Orthorhombic YIn3As2Br6 from first principles

YIn3As2Br6 was built from Y2AsBr3 (P4/mmm; itself a randomly generated crystal) by replacing 75% of the Y by In in an ordered pattern.

PBEsol: plane-wave DFT (VASP), gave the structure
MACE-MPA-0: machine-learned potential, relaxed for itself

Computing times, on virtual CPUs of a shared server
Method | k-points | One run
PBEsol (VASP) | 5×5×5 | 3.1 min on 4 CPUs
MACE-MPA-0 | n/a | under 1 s on 1 CPU
One run is the wall time to compute the 12-atom cell from scratch, at fixed geometry with those k-points, plus any analysis of its bands, orbitals and charges, which differs between methods.

A machine-learned potential finds that this structure, once disturbed, distorts and gains at least 231 meV per atom. The density of states is a broadened average over interpolated bands, and can be 20% or more from the value at the Fermi level itself. The formation energy's elemental references include the Br2 molecule.

Property | Method and value
Formation energy (eV/atom) | PBEsol gives −0.709, MACE-MPA-0 gives −0.795
Volume per atom (Å³) | PBEsol gives 29.64, MACE-MPA-0 gives 31.40
Density of states within 0.4 eV of E_F (states/eV per atom) | PBEsol gives 0.45

It has no band gap in PBEsol, and the states at the Fermi level are mainly As p and Br p.

At 0 K, MACE-MPA-0 finds it unstable, with imaginary vibration at the zone centre (down to 66i cm⁻¹).

The crystal is orthorhombic (Fmmm). Its primitive cell in POSCAR format:
YIn3As2Br6
1.0
-5.6694 0 5.5145
5.6694 0 5.5145
0 5.6881 5.5145
As Br In Y
2 6 3 1
Direct
0.4848 0.9848 0.5304
0.0152 0.5152 0.4696
0 0 0.5
0.5 0.5 0.5
0.9933 0.4933 0
0.5067 0.0067 0
0.9942 0.0058 0
0.5058 0.4942 0
0.75 0.75 0.5
0.25 0.25 0.5
0.25 0.75 0
0.75 0.25 0